Relaxed structures from a DFT study of interstitial N in ZnO (P63mc)

They can include metastable forms, forms that only their symmetry keeps from distorting, and reference structures, such as a clean host or a free molecule. Many lattices were held, and may come from another functional. Learned potentials proposed many of the starting structures, and made any amorphous part.

A supercell with the defect (1 N, 36 O and 36 Zn atoms, charge +1, net moment 2 μB), relaxed in r2SCAN:
73
Lattice="1.6177 -8.4059 -5.2115 -1.6177 8.4059 -5.2115 9.7063 0 -5.2115" pbc="T T T"
O 8.096 -0.959 -13.668
Zn 8.089 0.913 -13.051
Zn 9.726 -1.82 -13.002
O 6.465 3.194 -11.456
O 4.805 0.861 -11.063
O 8.132 0.852 -11.07
O 8.133 6.623 -11.057
O 8.094 -4.671 -11.043
O 9.745 -1.871 -11.044
O 6.471 -1.845 -11.032
N 6.47 4.22 -10.727
Zn 6.445 -3.723 -10.489
Zn 9.75 -3.736 -10.484
Zn 4.803 -1.006 -10.41
Zn 8.131 -1.008 -10.398
Zn 1.665 -0.852 -10.421
Zn 3.252 1.902 -10.432
Zn 6.472 1.441 -10.316
Zn 4.598 4.898 -10.264
Zn 8.351 4.882 -10.273
O 8.086 -6.641 -8.559
O 6.463 -3.718 -8.486
O 9.716 -3.726 -8.482
O 1.631 -0.916 -8.451
O 3.229 1.882 -8.465
O 3.244 -3.731 -8.434
O 4.849 -0.935 -8.446
O 8.09 -0.94 -8.434
O -0.008 1.868 -8.426
O 6.474 1.863 -8.437
O 1.6 4.666 -8.441
O 4.816 4.693 -8.35
O 8.133 4.688 -8.359
Zn 8.087 -4.731 -8.295
Zn 6.462 -7.484 -7.831
Zn 1.661 -4.7 -7.791
Zn 4.868 -4.653 -7.813
Zn 3.231 -1.865 -7.805
Zn 6.468 -1.864 -7.819
Zn 9.715 -1.869 -7.82
Zn 1.622 0.947 -7.812
Zn 4.816 0.93 -7.828
Zn 8.126 0.926 -7.818
Zn -0.015 3.735 -7.814
Zn 3.191 3.719 -7.79
Zn 6.475 3.753 -7.84
Zn 1.602 6.531 -7.818
Zn 4.848 6.592 -7.783
O 3.257 -7.422 -5.85
O 8.125 0.934 -5.861
O 4.81 0.961 -5.87
O 1.642 -4.694 -5.831
O 4.865 -4.631 -5.831
O 3.23 -1.867 -5.834
O 6.432 -1.768 -5.843
O 1.618 0.946 -5.841
O -0.013 3.741 -5.832
O 3.219 3.732 -5.828
O 1.584 6.505 -5.844
Zn 6.473 1.815 -5.327
Zn 1.631 -6.546 -5.187
Zn 3.209 -3.725 -5.199
Zn 1.631 -0.91 -5.199
Zn 4.797 -0.868 -5.203
Zn 8.096 -0.919 -5.216
Zn -0.006 1.863 -5.224
Zn 3.216 1.88 -5.186
Zn 1.627 4.656 -5.192
O 0.007 1.869 -3.255
O 1.617 -0.923 -3.23
O 4.836 -0.947 -3.235
O 3.244 1.887 -3.216
Zn 1.623 0.942 -2.61

A supercell with the defect (1 N, 36 O and 36 Zn atoms, charge +1, net moment 2 μB), relaxed in HSE06:
73
Lattice="1.6177 -8.4059 -5.2115 -1.6177 8.4059 -5.2115 9.7063 0 -5.2115" pbc="T T T"
O 8.095 -0.954 -13.665
Zn 8.089 0.917 -13.05
Zn 9.723 -1.82 -13.003
O 6.466 3.2 -11.46
O 4.809 0.865 -11.06
O 8.13 0.856 -11.066
O 8.132 6.619 -11.054
O 8.093 -4.672 -11.034
O 9.744 -1.869 -11.044
O 6.47 -1.843 -11.032
N 6.47 4.208 -10.739
Zn 6.442 -3.72 -10.492
Zn 9.751 -3.732 -10.487
Zn 4.803 -1.003 -10.413
Zn 8.131 -1.005 -10.401
Zn 1.662 -0.853 -10.423
Zn 3.251 1.899 -10.431
Zn 6.473 1.442 -10.31
Zn 4.581 4.901 -10.258
Zn 8.368 4.884 -10.267
O 8.086 -6.635 -8.557
O 6.461 -3.719 -8.488
O 9.717 -3.725 -8.484
O 3.229 1.881 -8.462
O 3.243 -3.732 -8.435
O 1.63 -0.917 -8.45
O 4.847 -0.934 -8.446
O 8.089 -0.941 -8.434
O -0.007 1.869 -8.427
O 6.474 1.862 -8.432
O 1.602 4.665 -8.441
O 8.13 4.688 -8.358
Zn 8.087 -4.724 -8.312
O 4.819 4.694 -8.35
Zn 6.464 -7.482 -7.831
Zn 1.661 -4.7 -7.792
Zn 4.867 -4.655 -7.814
Zn 3.23 -1.867 -7.806
Zn 6.467 -1.863 -7.821
Zn 9.715 -1.868 -7.82
Zn 1.622 0.945 -7.812
Zn 4.816 0.928 -7.826
Zn 8.128 0.924 -7.815
Zn -0.014 3.735 -7.815
Zn 3.193 3.719 -7.792
Zn 6.475 3.752 -7.833
Zn 1.603 6.531 -7.82
Zn 4.849 6.592 -7.783
O 8.123 0.93 -5.858
O 4.811 0.96 -5.868
O 3.256 -7.423 -5.849
O 1.638 -4.695 -5.832
O 4.86 -4.633 -5.829
O 3.23 -1.868 -5.833
O 6.431 -1.773 -5.843
O 1.619 0.946 -5.839
O -0.007 3.74 -5.831
O 3.22 3.732 -5.83
O 1.585 6.508 -5.843
Zn 6.474 1.811 -5.325
Zn 1.629 -6.547 -5.189
Zn 3.204 -3.727 -5.201
Zn 1.632 -0.911 -5.199
Zn 4.798 -0.87 -5.207
Zn 8.094 -0.924 -5.215
Zn -0.003 1.862 -5.222
Zn 3.218 1.881 -5.189
Zn 1.632 4.658 -5.194
O 0.008 1.868 -3.252
O 1.617 -0.924 -3.229
O 4.837 -0.945 -3.236
O 3.245 1.885 -3.217
Zn 1.625 0.941 -2.611

A supercell with the defect (1 N, 36 O and 36 Zn atoms, charge +1, net moment 2 μB), relaxed in PBEsol:
73
Lattice="1.6177 -8.4059 -5.2115 -1.6177 8.4059 -5.2115 9.7063 0 -5.2115" pbc="T T T"
O 8.096 -0.956 -13.669
Zn 8.092 0.915 -13.051
Zn 9.725 -1.82 -13.003
O 6.462 3.192 -11.452
O 8.093 -4.672 -11.054
O 4.803 0.862 -11.065
O 8.136 0.854 -11.072
O 8.133 6.625 -11.057
O 9.744 -1.871 -11.045
O 6.472 -1.846 -11.034
N 6.469 4.216 -10.712
Zn 6.446 -3.725 -10.49
Zn 9.747 -3.738 -10.485
Zn 4.806 -1.006 -10.409
Zn 8.131 -1.007 -10.399
Zn 1.665 -0.855 -10.418
Zn 3.252 1.903 -10.429
Zn 6.473 1.433 -10.318
Zn 4.616 4.895 -10.27
Zn 8.331 4.876 -10.279
O 8.086 -6.64 -8.556
O 6.463 -3.72 -8.488
O 9.714 -3.726 -8.483
O 3.23 1.882 -8.462
O 3.245 -3.731 -8.434
O 1.632 -0.915 -8.449
O 4.849 -0.936 -8.445
O 8.09 -0.941 -8.434
O -0.007 1.87 -8.428
O 6.473 1.858 -8.439
O 1.599 4.667 -8.44
O 4.814 4.695 -8.351
O 8.134 4.689 -8.358
Zn 8.087 -4.732 -8.291
Zn 6.474 3.751 -7.852
Zn 6.46 -7.483 -7.832
Zn 1.662 -4.698 -7.79
Zn 4.868 -4.655 -7.812
Zn 3.231 -1.866 -7.804
Zn 6.469 -1.865 -7.821
Zn 9.714 -1.87 -7.82
Zn 1.623 0.947 -7.81
Zn 4.817 0.928 -7.826
Zn 8.125 0.926 -7.817
Zn -0.016 3.735 -7.813
Zn 3.19 3.721 -7.79
Zn 1.602 6.532 -7.818
Zn 4.849 6.593 -7.785
O 8.124 0.936 -5.86
O 4.811 0.96 -5.868
O 3.258 -7.424 -5.849
O 1.644 -4.691 -5.83
O 4.869 -4.63 -5.83
O 3.229 -1.866 -5.834
O 6.434 -1.765 -5.846
O 1.617 0.947 -5.839
O -0.016 3.743 -5.831
O 3.216 3.734 -5.829
O 1.586 6.509 -5.845
Zn 6.473 1.819 -5.325
Zn 1.632 -6.544 -5.188
Zn 3.215 -3.723 -5.198
Zn 1.631 -0.91 -5.198
Zn 4.797 -0.871 -5.203
Zn 8.096 -0.916 -5.216
Zn -0.004 1.865 -5.22
Zn 3.216 1.882 -5.187
Zn 1.622 4.659 -5.19
O 0.007 1.87 -3.253
O 1.616 -0.924 -3.229
O 4.836 -0.945 -3.236
O 3.242 1.886 -3.217
Zn 1.623 0.94 -2.608

A supercell with the defect (1 N, 36 O and 36 Zn atoms, charge +1, net moment 2 μB), relaxed in RPBE:
73
Lattice="1.6177 -8.4059 -5.2115 -1.6177 8.4059 -5.2115 9.7063 0 -5.2115" pbc="T T T"
O 8.097 -0.962 -13.671
Zn 8.088 0.911 -13.053
Zn 9.729 -1.817 -13.003
O 6.458 3.19 -11.454
O 8.136 0.85 -11.075
O 4.8 0.857 -11.065
O 8.134 6.629 -11.058
O 8.094 -4.668 -11.049
O 9.751 -1.872 -11.043
O 6.471 -1.84 -11.029
N 6.468 4.221 -10.717
Zn 6.445 -3.721 -10.492
Zn 9.752 -3.739 -10.484
Zn 4.796 -1.014 -10.41
Zn 8.136 -1.012 -10.396
Zn 1.668 -0.847 -10.422
Zn 3.258 1.908 -10.434
Zn 6.472 1.425 -10.31
Zn 4.608 4.903 -10.262
Zn 8.34 4.879 -10.276
O 8.085 -6.651 -8.565
O 6.464 -3.716 -8.485
O 9.714 -3.724 -8.478
O 1.635 -0.915 -8.452
O 3.23 1.884 -8.467
O 3.245 -3.731 -8.432
O 4.85 -0.934 -8.446
O 8.089 -0.936 -8.431
O -0.007 1.866 -8.421
O 6.473 1.869 -8.432
O 1.598 4.663 -8.442
O 8.137 4.688 -8.352
Zn 8.086 -4.737 -8.302
O 4.813 4.696 -8.341
Zn 6.461 -7.483 -7.83
Zn 1.666 -4.703 -7.787
Zn 4.871 -4.652 -7.813
Zn 3.233 -1.865 -7.805
Zn 6.47 -1.865 -7.821
Zn 9.711 -1.87 -7.819
Zn 1.627 0.947 -7.81
Zn 4.817 0.93 -7.831
Zn 8.126 0.931 -7.819
Zn -0.019 3.734 -7.815
Zn 3.188 3.718 -7.788
Zn 6.475 3.759 -7.85
Zn 1.6 6.527 -7.821
Zn 4.848 6.598 -7.781
O 3.26 -7.417 -5.852
O 8.129 0.936 -5.86
O 4.805 0.966 -5.872
O 1.646 -4.698 -5.826
O 4.875 -4.628 -5.834
O 3.232 -1.869 -5.834
O 6.432 -1.758 -5.848
O 1.619 0.947 -5.839
O -0.022 3.735 -5.835
O 3.215 3.734 -5.825
O 1.578 6.499 -5.847
Zn 6.473 1.818 -5.339
Zn 1.634 -6.549 -5.18
Zn 3.218 -3.727 -5.201
Zn 1.636 -0.909 -5.197
Zn 4.794 -0.864 -5.203
Zn 8.096 -0.918 -5.217
Zn -0.008 1.862 -5.226
Zn 3.214 1.883 -5.181
Zn 1.615 4.65 -5.19
O 0.008 1.869 -3.259
O 1.615 -0.924 -3.228
O 4.833 -0.949 -3.236
O 3.243 1.887 -3.212
Zn 1.621 0.94 -2.611
